Relaxed surfaces of TiSi15C16 (P3m1)

Miller indices refer to the conventional cell with roughly a = 6.2 Å, c = 10.1 Å. A slab's termination, or an adsorbate's site, needn't be the most stable one. Unless it was free, the lattice is the bulk crystal's, which may come from another functional.

A (10-10) slab (32 C, 30 Si and 2 Ti atoms), relaxed in r2SCAN with the first 24 atoms held:
64
Lattice="6.192 0 0 0 10.1206 0 0 0 24.5344" pbc="T T F"
Si 0 0.001 10.925
C 0 1.901 10.926
C 3.096 2.006 10.925
Si 0 5.062 10.927
Si 3.096 5.061 10.925
C 0 6.948 10.928
C 3.096 6.971 10.925
Ti 3.096 10.101 10.925
Si 1.545 2.549 11.821
Si 4.647 2.549 11.821
C 1.542 4.448 11.822
C 4.65 4.448 11.822
Si 0 7.585 12.712
Si 3.096 7.58 12.728
C 0 9.49 12.712
C 3.096 9.453 12.804
Si 1.548 0.001 13.606
Si 4.644 0.001 13.606
C 1.547 1.901 13.606
C 4.645 1.901 13.606
Si 1.546 5.062 13.605
Si 4.646 5.062 13.605
C 1.546 6.948 13.605
C 4.647 6.948 13.605
C 0 9.424 7.44
Si 0 7.705 7.531
C 3.096 9.417 7.507
Si 3.096 7.7 7.573
Si 1.537 0.072 8.108
Si 4.655 0.072 8.108
C 1.541 6.839 8.123
C 4.651 6.839 8.123
C 1.548 1.91 8.303
C 4.644 1.91 8.303
Si 1.544 5.002 8.391
Si 4.648 5.002 8.391
Si 0 2.466 9.081
Si 3.096 2.481 9.072
C 0 4.389 9.141
C 3.096 4.406 9.128
C 1.462 9.457 9.967
C 4.73 9.457 9.967
Si 1.533 7.621 10.051
Si 4.659 7.621 10.051
Si 0 2.536 14.538
Si 3.096 2.575 14.456
C 3.096 4.442 14.472
C 0 4.459 14.505
C 1.599 9.445 15.349
C 4.593 9.445 15.349
Si 1.592 7.533 15.416
Si 4.6 7.533 15.416
Si 3.096 0.017 16.095
C 3.096 6.929 16.212
C 0 7.145 16.3
C 0 1.707 16.441
C 3.096 1.839 16.381
Si 3.096 5.095 16.362
Si 0 5.181 16.386
Ti 0 9.469 16.465
Si 1.503 2.652 16.933
Si 4.689 2.652 16.933
C 1.537 4.383 17.012
C 4.655 4.383 17.012

A (11-20) slab (64 C, 60 Si and 4 Ti atoms), relaxed in r2SCAN:
128
Lattice="10.1206 0 0 0 10.7249 0 0 0 27.0953" pbc="T T F"
C 1.874 8.034 7.364
C 6.905 8.077 7.364
C 9.43 9.829 7.396
C 4.364 6.295 7.474
Si 5.169 7.862 7.575
Si 0.14 8.262 7.55
Si 7.711 9.631 7.602
Si 2.62 6.443 7.651
Ti 9.641 5.183 8.73
Si 0.081 0.109 8.765
C 6.89 0.093 8.795
C 1.747 5.256 8.77
Si 5.173 5.262 8.792
Si 7.568 7.111 8.81
C 9.47 7.156 8.827
Si 2.495 9.03 8.817
C 1.894 0.011 8.932
C 7.081 5.333 8.889
C 4.404 8.978 8.854
C 9.447 1.794 9.004
C 4.395 3.614 9.012
Si 2.655 3.695 9.132
Si 5.098 10.629 9.124
Si 7.716 1.71 9.166
C 9.452 9.771 10.319
Si 2.517 0.867 10.396
Si 0.007 2.707 10.446
Si 5.038 2.697 10.442
Si 2.523 6.238 10.417
C 4.449 6.225 10.421
Si 0.017 8.028 10.413
C 1.914 8.029 10.413
C 6.954 8.03 10.425
C 4.432 0.91 10.467
C 1.894 2.667 10.472
C 6.923 2.709 10.48
Si 7.56 4.494 10.453
C 9.47 4.479 10.523
Si 5.066 7.996 10.463
Si 7.618 9.785 10.478
Ti 10.11 0.022 11.933
C 6.974 0.017 11.988
Si 7.598 1.825 12.034
C 9.462 1.927 12.026
Si 2.543 3.562 12.03
C 4.44 3.561 12.034
C 1.905 5.347 11.98
Si 0.013 5.384 12.011
Si 5.057 5.356 11.983
C 6.953 5.37 12.015
Si 7.594 7.15 11.981
C 9.497 7.158 11.972
Si 2.542 8.925 11.969
C 4.452 8.93 11.976
C 2.014 10.724 12.012
Si 5.062 10.719 12.029
Si 7.599 4.473 13.542
C 9.472 4.46 13.498
Si 2.549 6.25 13.533
C 4.451 6.259 13.53
C 1.906 8.036 13.523
Si 5.067 8.04 13.527
Si 0.01 8.069 13.517
C 6.957 8.055 13.521
Si 2.549 0.888 13.562
C 4.451 0.896 13.565
Si 0.01 2.706 13.579
C 1.906 2.674 13.572
Si 5.067 2.678 13.569
C 6.957 2.692 13.574
Si 7.599 9.835 13.553
C 9.472 9.823 13.598
Si 0.013 0.021 15.084
C 6.953 0.007 15.081
Si 7.594 1.787 15.115
C 9.497 1.796 15.123
Si 2.542 3.563 15.127
C 4.452 3.567 15.119
C 2.014 5.361 15.083
Si 5.062 5.357 15.067
C 6.974 5.38 15.108
Si 7.598 7.187 15.061
C 9.462 7.29 15.069
Si 2.543 8.924 15.065
C 4.44 8.923 15.061
C 1.905 10.71 15.116
Si 5.057 10.718 15.113
Ti 10.11 5.385 15.162
Si 5.066 2.634 16.633
Si 7.618 4.423 16.618
C 4.432 6.272 16.628
C 1.894 8.029 16.623
Si 0.007 8.069 16.649
C 6.923 8.072 16.615
C 9.47 9.841 16.572
Si 7.56 9.856 16.642
Si 2.523 0.875 16.678
C 4.449 0.862 16.674
Si 0.017 2.666 16.683
C 1.914 2.667 16.682
C 6.954 2.667 16.67
Si 2.517 6.23 16.699
Si 5.038 8.06 16.653
C 9.452 4.409 16.776
Si 7.716 7.072 17.93
Si 5.098 5.267 17.971
Si 2.655 9.058 17.963
C 9.447 7.157 18.091
C 4.395 8.977 18.083
C 4.404 3.616 18.241
C 1.894 5.374 18.164
C 7.081 10.696 18.206
Si 7.568 1.749 18.285
C 9.47 1.793 18.268
Si 2.495 3.667 18.278
Si 0.081 5.471 18.33
C 6.89 5.455 18.301
C 1.747 10.618 18.326
Si 5.173 10.624 18.303
Ti 9.641 10.545 18.365
Si 2.62 1.08 19.444
Si 5.169 2.5 19.521
Si 0.14 2.899 19.545
Si 7.711 4.268 19.493
C 4.364 0.933 19.621
C 1.874 2.672 19.731
C 6.905 2.715 19.731
C 9.43 4.467 19.699

A (0001) slab (32 C, 30 Si and 2 Ti atoms), relaxed in r2SCAN with the first 32 atoms held:
64
Lattice="6.192 0 0 -3.096 5.3625 0 0 0 33.0407" pbc="T T F"
C 0 0 12.42
C -1.546 2.683 12.397
C 1.546 2.683 12.397
C 0 5.36 12.397
Si 1.562 0.902 13.029
Si 4.63 0.902 13.029
Si 0 3.575 13.033
Si 3.096 3.559 13.029
C 1.627 0.939 14.902
C 4.565 0.939 14.902
C 3.096 3.484 14.902
C 0 3.575 14.939
Ti 0 0 15.55
Si 3.096 0 15.57
Si -1.548 2.681 15.57
Si 1.548 2.681 15.57
C -1.547 2.682 17.471
C 1.547 2.682 17.471
C 0 5.361 17.471
C 0 0 17.575
Si 0 1.791 18.119
Si 3.096 1.787 18.102
Si -1.545 4.467 18.119
Si 1.545 4.467 18.119
C 0 1.794 20.018
C 3.096 1.787 20.004
C -1.542 4.465 20.018
C 1.542 4.465 20.018
Si 0 0 20.631
Si -1.546 2.682 20.632
Si 1.546 2.682 20.632
Si 0 5.361 20.632
C 0 0 7.599
C -1.547 2.682 7.59
C 1.547 2.682 7.59
C 0 5.362 7.59
Si 0 1.789 7.939
Si 3.096 1.787 7.93
Si -1.547 4.468 7.939
Si 1.547 4.468 7.939
C 0 1.785 9.94
C 3.096 1.787 9.938
C -1.55 4.47 9.94
C 1.55 4.47 9.94
Si 0 0 10.499
Si -1.547 2.682 10.489
Si 1.547 2.682 10.489
Si 0 5.361 10.489
C 0 0 22.543
C 3.096 0.011 22.526
C 1.558 2.676 22.526
C 4.634 2.676 22.526
Si 0 3.575 23.097
Si 1.547 0.893 23.169
Si 4.645 0.893 23.169
Si 3.096 3.576 23.169
C 0 3.575 24.948
C 1.582 0.913 25.089
C 4.61 0.913 25.089
C 3.096 3.536 25.089
Si -1.499 2.709 25.678
Si 1.499 2.709 25.678
Si 0 5.306 25.678
Ti 0 0 25.947

A (10-11) slab (48 C, 45 Si and 3 Ti atoms), relaxed in r2SCAN with the first 42 atoms held:
96
Lattice="6.192 0 0 3.096 11.4535 0 0 0 28.9067" pbc="T T F"
Si 3.096 5.865 11.589
Si 6.192 5.854 11.601
C 6.192 2.245 11.694
C 3.096 2.26 11.695
C 1.55 4.885 12.08
C 4.642 4.885 12.08
C 3.096 10.622 12.088
C 6.192 10.716 12.136
C 3.096 7.549 12.482
C 6.192 7.473 12.544
Si 4.641 10.776 13.182
Si 7.743 10.776 13.182
Si 3.096 1.962 13.567
Si 6.192 1.962 13.569
Si 4.644 7.688 13.567
Si 7.74 7.688 13.567
Si 1.534 4.609 13.949
Si 4.658 4.609 13.949
C 1.542 1 14.072
C 4.65 1 14.072
C 3.096 3.65 14.461
C 6.192 3.628 14.453
C 4.643 9.368 14.456
C 7.741 9.368 14.456
C 4.723 6.282 14.793
C 7.661 6.282 14.793
Si 3.096 9.524 15.547
Si 6.192 9.507 15.542
Si 1.546 0.708 15.936
Si 4.646 0.708 15.936
Ti 3.096 6.415 15.926
Si 6.192 6.433 15.936
Si 3.096 3.343 16.34
Si 6.192 3.354 16.328
C 3.096 11.203 16.433
C 6.192 11.188 16.433
C 1.546 2.374 16.818
C 4.647 2.374 16.818
C 6.192 8.112 16.827
C 3.096 8.205 16.875
C 6.192 5.039 17.22
C 3.096 4.963 17.283
C 3.096 0.898 7.727
C 6.192 0.936 7.71
C 3.096 11.012 7.873
C 6.192 10.976 7.909
Si 1.548 1.628 8.443
Si 4.644 1.628 8.443
Si 4.626 10.383 8.757
Si 7.758 10.383 8.757
Si 4.642 7.163 9.003
Si 7.742 7.163 9.003
Si 3.096 4.41 9.128
Si 6.192 4.428 9.098
C 1.546 3.432 9.18
C 4.646 3.432 9.18
C 3.096 6.14 9.661
C 6.192 6.156 9.7
C 1.545 0.458 9.904
C 4.647 0.458 9.904
C 4.565 8.871 9.878
C 7.819 8.871 9.878
Si 3.096 0.577 10.886
Si 6.192 0.564 10.887
Ti 6.192 8.921 11.091
Si 3.096 8.972 11.11
Si 1.549 3.206 11.223
Si 4.643 3.206 11.223
Si 4.645 8.317 17.931
Si 7.739 8.317 17.931
Si 1.555 5.119 18.345
Si 4.637 5.119 18.345
Si 3.096 10.926 18.348
Si 6.192 10.887 18.328
Si 1.577 2.047 18.607
Si 4.615 2.047 18.607
C 4.646 9.98 18.831
C 7.738 9.98 18.831
C 3.096 1.138 19.178
C 6.192 1.252 19.169
C 4.64 6.793 19.2
C 7.744 6.793 19.2
C 1.605 3.694 19.598
C 4.587 3.694 19.598
Si 3.096 7.247 20.133
Si 6.192 7.23 20.123
Ti 6.192 2.881 20.446
Si 3.096 3.075 20.508
Si 4.649 9.681 20.819
Si 7.735 9.681 20.819
C 3.096 8.725 21.012
C 6.192 8.705 20.997
Si 3.096 0.711 21.187
C 4.665 11.336 21.6
C 7.719 11.336 21.6
Si 6.192 0.706 21.675

A (01-11) slab (48 C, 45 Si and 3 Ti atoms), relaxed in r2SCAN with the first 42 atoms held:
96
Lattice="6.192 0 0 -3.096 11.4535 0 0 0 28.9692" pbc="T T F"
C -1.542 6.861 11.738
C 1.542 6.861 11.738
C 0 4.191 12.139
C 3.096 4.283 12.088
C -1.546 9.905 12.142
C 1.546 9.905 12.142
C 1.469 1.481 12.51
C 4.723 1.481 12.51
Si 1.545 5.183 12.625
Si 4.647 5.183 12.625
Si 0 2.511 13.027
Ti 3.096 2.494 13.037
Si -1.546 8.239 13.026
Si 1.546 8.239 13.026
Si -1.562 11.297 13.42
Si 1.562 11.297 13.42
C 0 8.112 14.098
C 3.096 8.103 14.11
C 1.547 5.446 14.506
C 4.645 5.446 14.506
C 0 11.181 14.502
C 3.096 11.162 14.515
C 0 2.791 14.902
C 3.096 2.8 15
Si 0 6.436 14.99
Si 3.096 6.423 15.001
Si 1.548 3.767 15.397
Si 4.644 3.767 15.397
Si 0 9.494 15.396
Si 3.096 9.495 15.398
Si 0 1.107 15.794
Si 3.096 1.11 15.811
C -1.554 9.372 16.476
C 1.554 9.372 16.476
C 0 6.794 16.827
C 1.546 0.962 16.881
C 4.647 0.962 16.881
C 3.096 6.702 16.877
C 1.627 3.991 17.249
C 4.565 3.991 17.249
Si -1.551 7.693 17.364
Si 1.551 7.693 17.364
C 0 1.848 7.334
C 3.096 1.627 7.522
C -1.471 10.277 7.786
C 1.471 10.277 7.786
Si 1.547 2.332 8.014
Si 4.645 2.332 8.014
Ti 3.096 11.344 7.959
Si 0 11.318 8.135
Si -1.541 6.249 8.447
Si 1.541 6.249 8.447
Si -1.528 8.795 8.749
Si 1.528 8.795 8.749
C 3.096 5.64 9.326
C 0 5.635 9.356
C 1.549 2.987 9.769
C 4.643 2.987 9.769
C 0 8.64 9.843
C 3.096 8.639 9.807
C 0 0.281 10.137
C 3.096 0.265 10.14
Si 0 3.932 10.24
Si 3.096 3.941 10.227
Si 1.538 1.217 10.624
Si 4.654 1.217 10.624
Si 0 7.019 10.71
Si 3.096 7.01 10.702
Si 3.096 10.098 11.033
Si 0 10.087 11.057
Si 3.096 4.982 17.774
Si -1.516 10.764 17.793
Si 1.516 10.764 17.793
Ti 0 5.041 17.871
Si 1.562 2.368 18.076
Si 4.63 2.368 18.076
C 0 10.622 18.925
C 3.096 10.616 18.941
C 3.096 2.205 19.067
C 0 2.28 19.071
C -1.539 7.907 19.332
C 1.539 7.907 19.332
Si 3.096 8.844 19.492
C 3.096 5.134 19.809
Si -1.536 6.107 19.866
Si 1.536 6.107 19.866
Si 0 8.973 20.033
Si 3.096 0.647 20.134
Si 0 0.697 20.149
C 0 5.256 20.248
Si 3.096 3.343 20.543
Si 0 3.382 20.652
C 1.556 1.211 21.032
C 4.636 1.211 21.032
C 1.555 2.578 21.266
C 4.637 2.578 21.266

A (10-12) slab (48 C, 45 Si and 3 Ti atoms), relaxed in r2SCAN with the first 36 atoms held:
96
Lattice="6.192 0 0 0 14.7462 0 0 0 25.5976" pbc="T T F"
Si 0 6.084 10.877
Si 3.096 6.098 10.887
C 0 1.313 11.03
C 3.096 1.221 11.065
Si 1.562 12.804 11.476
Si 4.63 12.804 11.476
C 0 4.35 11.646
C 3.096 11.713 11.637
C 3.096 4.423 11.721
C 0 11.731 11.652
Si 1.548 1.096 12.103
Si 4.644 1.096 12.103
Si 1.55 8.471 12.103
Si 4.642 8.471 12.103
C 0 7.39 12.261
C 3.096 7.404 12.266
Si 1.545 4.144 12.731
Si 4.647 4.144 12.731
C 1.627 14.117 12.812
C 4.565 14.117 12.812
Si 0 10.837 13.332
Si 3.096 10.851 13.325
C 1.547 2.401 13.484
C 4.645 2.401 13.484
C 1.55 9.766 13.474
C 4.642 9.766 13.474
Si 0 6.519 13.945
Si 3.096 6.52 13.943
Ti 0 13.879 13.928
Si 3.096 13.893 13.943
C 1.542 5.446 14.113
C 4.65 5.446 14.113
Si 0 2.198 14.567
Si 3.096 2.184 14.558
C 0 12.067 14.746
C 3.096 12.159 14.711
C 3.096 6.124 7.726
C 0 6.176 7.709
C 0 0.981 8.036
Si 1.5 1.925 8.044
Si 4.692 1.925 8.044
C 0 7.508 8.065
C 3.096 7.462 8.067
C 3.096 1.164 8.193
Si 1.529 5.322 8.356
Si 4.663 5.322 8.356
C 0 11.327 8.601
C 3.096 11.33 8.598
Si 1.547 12.18 8.707
Si 4.645 12.18 8.707
C 1.443 3.533 8.912
C 4.749 3.533 8.912
Si 1.549 7.963 9.004
Si 4.643 7.963 9.004
Si 0 0.012 9.602
Si 3.096 0.005 9.646
C 1.547 13.697 9.752
C 4.645 13.697 9.752
C 1.546 6.318 9.936
C 4.646 6.318 9.936
Ti 3.096 3.067 10.092
Si 0 3.156 10.191
Si 0 10.39 10.196
Si 3.096 10.39 10.195
C 1.549 9.317 10.354
C 4.643 9.317 10.354
Si 1.535 8.895 15.14
Si 4.657 8.895 15.14
C 3.096 0.407 15.348
C 0 7.856 15.309
C 3.096 7.882 15.305
C 0 0.491 15.466
Si 1.564 11.87 15.75
Si 4.628 11.87 15.75
C 0 3.546 15.935
C 3.096 3.541 15.947
Si 1.549 4.615 15.853
Si 4.643 4.615 15.853
Si 1.575 0.199 16.5
Si 4.617 0.199 16.5
C 1.508 10.178 16.5
C 4.684 10.178 16.5
Si 0 6.781 16.842
Si 3.096 6.869 16.935
C 1.552 5.967 17.104
C 4.64 5.967 17.104
C 1.57 13.161 17.205
C 4.622 13.161 17.205
Si 0 2.274 17.266
Si 3.096 2.367 17.372
Ti 3.096 9.73 17.598
C 1.564 1.573 17.711
C 4.629 1.573 17.711
Si 0 10.023 17.712
Si 0 12.459 17.875
Si 3.096 12.395 18.058

A (01-12) slab (48 C, 45 Si and 3 Ti atoms), relaxed in r2SCAN with the first 36 atoms held:
96
Lattice="6.192 0 0 0 14.7462 0 0 0 25.5781" pbc="T T F"
C 0 5.644 10.867
C 3.096 5.648 10.853
Si 0 10.406 11.03
Si 3.096 10.414 11.045
C 1.627 13.605 11.481
C 4.565 13.605 11.481
Si 3.096 0 11.639
Si 0 7.376 11.639
Si 3.096 7.374 11.639
Ti 0 14.733 11.654
C 1.549 3.254 12.096
C 4.643 3.254 12.096
C 1.546 10.618 12.106
C 4.647 10.618 12.106
Si 3.096 4.347 12.236
Si 0 4.338 12.251
C 1.542 7.605 12.7
C 4.65 7.605 12.7
Si 1.562 12.347 12.868
Si 4.63 12.347 12.868
C 3.096 0.868 13.325
C 0 0.908 13.414
Si 1.548 1.951 13.479
Si 4.644 1.951 13.479
Si 1.546 9.324 13.478
Si 4.646 9.324 13.478
C 0 5.206 13.938
C 3.096 5.277 13.861
C 0 12.585 13.93
C 3.096 12.571 13.949
Si 1.545 6.301 14.08
Si 4.647 6.301 14.08
C 0 9.548 14.534
C 3.096 9.544 14.548
Si 0 14.314 14.725
Si 3.096 14.306 14.711
Si 0 6.314 7.253
Si 3.096 6.038 7.704
Ti 3.096 10.997 7.748
Si 3.096 3.542 7.842
C 1.567 9.843 7.881
C 4.625 9.843 7.881
Si 0 4.136 8.182
Si 0 10.575 8.248
C 1.556 6.733 8.393
C 4.636 6.733 8.393
C 1.568 14.091 8.433
C 4.624 14.091 8.433
Si 3.096 0.249 8.711
Si 0 0.13 8.761
C 1.563 3.72 9.036
C 4.629 3.72 9.036
Si 1.578 8.491 9.124
Si 4.614 8.491 9.124
C 3.096 11.718 9.692
C 0 11.752 9.67
Si 1.55 5.467 9.82
Si 4.642 5.467 9.82
Si 1.577 12.773 9.764
Si 4.615 12.773 9.764
C 0 1.394 10.104
C 3.096 1.335 10.243
C 0 8.662 10.232
C 3.096 8.66 10.262
Si 1.549 2.4 10.376
Si 4.643 2.4 10.376
C 1.48 2.706 15.292
C 4.712 2.706 15.292
Si 0 11.331 15.346
Si 0 3.881 15.435
Si 3.096 11.324 15.354
Ti 3.096 3.883 15.464
C 1.551 14.487 15.654
C 4.641 14.487 15.654
C 1.545 7.207 15.785
C 4.647 7.207 15.785
Si 0 8.254 15.95
Si 3.096 8.248 15.959
C 1.547 11.624 16.503
C 4.645 11.624 16.503
Si 1.535 1.354 16.624
Si 4.657 1.354 16.624
Si 1.537 5.742 16.908
Si 4.655 5.742 16.908
C 0 4.859 17.003
C 3.096 4.948 17.145
Si 1.55 13.418 17.177
Si 4.642 13.418 17.177
C 3.096 0.831 17.549
Si 1.547 10.049 17.478
Si 4.645 10.049 17.478
C 0 0.812 17.563
C 0 9.188 17.557
C 3.096 9.194 17.56
C 3.096 14.228 17.846
C 0 14.207 17.851

A (10-13) slab (64 C, 60 Si and 4 Ti atoms), relaxed in r2SCAN with the first 56 atoms held:
128
Lattice="6.192 0 0 3.096 19.0061 0 0 0 25.365" pbc="T T F"
Si 1.548 7.659 10.442
Si 4.644 7.659 10.442
Si 3.096 17.161 10.444
Si 6.192 17.162 10.442
C 1.55 1.432 10.611
C 4.642 1.432 10.611
C 6.192 10.94 10.623
Si 3.096 2.526 10.674
Si 6.192 2.51 10.679
C 3.096 10.996 10.711
C 1.627 5.829 10.803
C 4.565 5.829 10.803
Si 4.647 10.528 11.648
Si 7.737 10.528 11.648
C 3.096 13.815 11.823
C 6.192 13.803 11.816
Si 3.096 5.39 11.87
Ti 6.192 5.379 11.852
Si 4.642 14.894 11.87
Si 7.742 14.894 11.87
C 3.096 18.165 12.041
Si 1.534 0.261 12.094
Si 4.658 0.261 12.094
C 1.547 8.672 12.05
C 4.645 8.672 12.05
C 6.192 18.179 12.059
C 6.192 3.444 12.304
C 3.096 3.541 12.287
Si 3.096 8.251 13.061
Si 6.192 8.263 13.073
Si 1.548 3.12 13.297
Si 4.644 3.12 13.297
C 4.65 11.538 13.256
C 7.734 11.538 13.256
Si 3.096 12.623 13.297
Si 6.192 12.622 13.299
C 3.096 6.401 13.479
C 4.642 15.899 13.466
C 7.743 15.899 13.466
Si 3.096 16.993 13.53
Si 6.192 16.977 13.534
C 6.192 6.457 13.567
C 1.469 1.29 13.659
C 4.723 1.29 13.659
Si 1.551 5.989 14.504
Si 4.641 5.989 14.504
Ti 3.096 0.84 14.708
Si 6.192 0.851 14.725
C 3.096 9.264 14.671
C 6.192 9.276 14.679
Si 4.646 10.355 14.726
Si 7.738 10.355 14.726
C 1.549 4.133 14.906
C 4.643 4.133 14.906
C 3.096 13.64 14.914
C 6.192 13.626 14.896
C 1.545 1.669 7.562
C 4.647 1.665 7.554
Si 3.491 17.196 7.59
Si 5.801 17.2 7.588
Si 3.1 2.486 7.821
Si 6.188 2.496 7.828
C 1.539 5.996 7.765
C 4.653 5.995 7.766
Si 4.254 12.114 7.799
Si 8.122 12.137 7.81
C 4.734 10.437 7.93
C 7.64 10.459 7.934
C 3.079 15.522 7.864
C 6.214 15.525 7.86
Si 3.096 6.809 8.074
Si 6.192 6.836 8.07
Si 4.649 15.032 8.713
Ti 3.089 9.904 8.847
Si 7.74 15.1 8.767
Si 4.644 0.444 8.942
Si 1.547 0.475 8.967
Si 6.189 9.983 8.957
C 3.088 18.39 8.951
C 6.199 18.393 8.956
C 3.095 3.735 9.171
C 6.193 3.75 9.195
Si 1.557 4.815 9.187
Si 4.635 4.814 9.188
C 4.654 13.238 9.228
C 7.735 13.273 9.237
C 6.192 8.12 9.419
C 3.096 7.98 9.452
Si 6.197 12.784 10.206
Si 3.095 12.795 10.253
C 4.645 16.07 10.395
C 7.739 16.1 10.417
Si 4.645 14.733 14.944
Si 7.742 14.714 14.995
C 3.07 17.998 15.042
C 6.221 17.916 15.248
Si 6.191 3.795 15.937
Si 3.096 3.73 16.008
C 1.557 7.064 16.109
C 4.641 7.067 16.108
Si 4.554 17.635 16.11
Si 3.096 8.113 16.2
Si 6.199 8.108 16.191
Si 7.822 17.507 16.187
C 6.186 2.013 16.315
C 4.658 11.333 16.3
Si 3.195 12.484 16.413
Si 6.137 12.461 16.395
C 4.662 15.857 16.445
C 7.762 11.503 16.478
C 3.091 1.873 16.596
C 7.748 15.666 16.663
Si 1.448 1.261 17.122
Si 4.732 1.26 17.12
Si 1.549 5.66 17.276
Si 4.646 5.662 17.274
C 3.098 4.847 17.462
C 6.193 4.838 17.45
Si 4.655 9.973 17.526
C 3.82 18.65 17.539
C 8.543 18.649 17.524
Si 7.751 10.008 17.564
Si 6.098 15.405 17.635
C 3.101 9.153 17.737
C 6.208 9.151 17.73
C 3.982 13.601 17.729
C 5.377 13.65 17.669
Ti 3.316 15.505 17.815

A (01-13) slab (64 C, 60 Si and 4 Ti atoms), relaxed in r2SCAN with the first 56 atoms held:
128
Lattice="6.192 0 0 -3.096 19.0061 0 0 0 25.3688" pbc="T T F"
C 0 12.79 10.448
C 1.549 3.281 10.456
C 4.643 3.281 10.456
C 3.096 12.78 10.469
Si 3.096 0 10.637
Si -1.546 9.503 10.635
Si 1.546 9.503 10.635
C -1.469 17.855 10.703
C 1.469 17.855 10.703
Ti 3.096 18.996 10.654
Si 0 14.641 10.893
Si 3.096 14.63 10.88
C 0 9.928 11.628
C 3.096 9.927 11.643
C 3.096 5.607 11.795
Si 1.545 6.655 11.812
Si 4.647 6.655 11.812
C 0 5.552 11.884
C -1.55 15.046 11.894
C 1.55 15.046 11.894
C 3.096 1.177 12.123
Si 1.548 2.27 12.065
Si 4.644 2.27 12.065
Si 0 11.773 12.064
Si 3.096 11.775 12.065
C 0 1.234 12.203
Si -1.534 16.89 12.308
Si 1.534 16.89 12.308
C -1.554 12.206 13.061
C 1.554 12.206 13.061
Si 0 8.919 13.237
C 1.547 7.82 13.311
C 4.645 7.82 13.311
Si 3.096 8.914 13.253
C 0 17.319 13.324
C 3.096 17.329 13.303
Si 0 4.539 13.492
Ti 3.096 4.529 13.509
Si -1.55 14.042 13.491
Si 1.55 14.042 13.491
C 1.469 3.388 13.558
C 4.723 3.388 13.558
Si 0 0.173 13.748
Si 3.096 0.163 13.736
C 0 14.466 14.498
C 3.096 14.467 14.484
C 1.55 0.579 14.75
C 4.642 0.579 14.75
C 0 10.146 14.65
C 3.096 10.091 14.74
Si -1.551 11.194 14.667
Si 1.551 11.194 14.667
Si 1.548 6.809 14.92
Si 4.644 6.809 14.92
Si 0 16.314 14.92
Si 3.096 16.312 14.92
Ti -0.003 14.602 7.535
C 2.388 3.247 7.637
Si 4.556 5.078 7.64
C -1.549 17.723 7.627
C 1.545 17.717 7.62
C 3.786 3.343 7.698
C 0.809 8.361 7.836
C 2.292 8.385 7.832
Si 0 18.567 7.836
Si 3.091 18.612 7.763
C -1.527 13.476 7.885
C 1.535 13.52 7.888
Si 1.658 4.865 8.087
Si 3.109 14.284 8.098
Si 0.093 9.959 8.248
Si 2.993 9.985 8.244
C -0.004 1.188 8.706
C 0.002 5.324 8.716
C 3.126 5.58 8.823
Si 1.625 2.089 8.907
Si 4.575 2.125 8.905
C -1.55 10.495 8.95
C 3.107 0.956 9.038
C 1.538 10.72 9.049
Si 0.078 7.234 9.148
Si 3.025 7.347 9.211
Si -1.53 16.699 9.203
Si 1.531 16.696 9.199
C 0 15.662 9.312
C 3.1 15.681 9.293
Si -1.527 12.403 9.381
Si 1.525 12.497 9.424
C 4.671 7.7 10.118
C 1.522 7.659 10.295
Si -0.006 4.356 10.399
Si 3.115 4.401 10.393
C -0.001 5.732 14.962
Si 4.663 2.414 15.141
C 3.095 5.766 15.052
Si 1.529 2.409 15.17
C 1.549 16.742 15.919
C -1.55 16.765 15.918
C 3.074 2.883 16.149
Si -0.001 13.476 16.135
Si 3.097 13.48 16.124
C 0.022 2.899 16.177
C -1.551 12.417 16.151
C 1.551 12.418 16.153
C 1.623 7.981 16.429
C 4.569 7.981 16.427
Si 3.095 9.158 16.405
Si 1.549 18.546 16.44
Si -1.549 18.603 16.394
Ti 0.001 9.111 16.516
Si 0 4.737 16.631
Si 3.087 4.676 16.699
C 0.016 0.024 17.285
C 3.079 0.018 17.285
Si -1.548 15.504 17.264
Si 1.548 15.487 17.27
Si 3.482 1.703 17.536
Si 5.803 1.71 17.538
C 1.52 5.145 17.547
C 4.664 5.138 17.542
Si -1.561 11.228 17.556
Si 1.563 11.228 17.557
C -0.004 14.672 17.551
C 3.099 14.666 17.55
Si 1.931 6.826 17.83
Si 4.241 6.814 17.813
C 3.097 10.361 17.804
C 0.001 10.499 17.945
